Relaxed crystal structures

S3O9 (Pna21), relaxed in r2SCAN+rVV10:
{"group": "Pna2_1", "cell": {"a": 10.318, "b": 12.312, "c": 5.101}, "sites": [["S", "4a", 0.1176, 0.0891, 0], ["S", "4a", 0.1372, 0.6479, 0.2832], ["S", "4a", 0.2016, 0.4247, 0.3459], ["O", "4a", -0.0107, 0.1096, 0.9205], ["O", "4a", 0.0777, 0.6501, 0.5317], ["O", "4a", 0.1032, 0.7132, 0.068], ["O", "4a", 0.1441, 0.4208, 0.5969], ["O", "4a", 0.1394, 0.5231, 0.1732], ["O", "4a", 0.1513, 0.9712, 0.8709], ["O", "4a", 0.1624, 0.0933, 0.261], ["O", "4a", 0.2108, 0.3366, 0.172], ["O", "4a", 0.2062, 0.1643, 0.811]]}

Nb2O2(SO4)3 (Pna21), relaxed in r2SCAN+rVV10:
{"group": "Pna2_1", "cell": {"a": 9.895, "b": 11.84, "c": 8.529}, "sites": [["Nb", "4a", 0.0628, 0.1269, 0], ["Nb", "4a", 0.1189, 0.622, 0.0544], ["S", "4a", 0.0546, 0.1387, 0.4375], ["S", "4a", 0.1692, 0.4983, 0.6572], ["S", "4a", 0.2394, 0.3565, 0.1163], ["O", "4a", 0.0085, 0.0363, 0.522], ["O", "4a", 0.0414, 0.7688, 0.9719], ["O", "4a", 0.0539, 0.4615, 0.5488], ["O", "4a", 0.0608, 0.1168, 0.2715], ["O", "4a", 0.0663, 0.1344, 0.8031], ["O", "4a", 0.1149, 0.5767, 0.7732], ["O", "4a", 0.1194, 0.6502, 0.2475], ["O", "4a", 0.1304, 0.8194, 0.5432], ["O", "4a", 0.132, 0.2848, 0.0442], ["O", "4a", 0.1865, 0.1749, 0.5005], ["O", "4a", 0.2145, 0.4715, 0.0523], ["O", "4a", 0.2412, 0.4027, 0.715], ["O", "4a", 0.2398, 0.3529, 0.2828], ["O", "4a", 0.246, 0.0656, 0.0411]]}
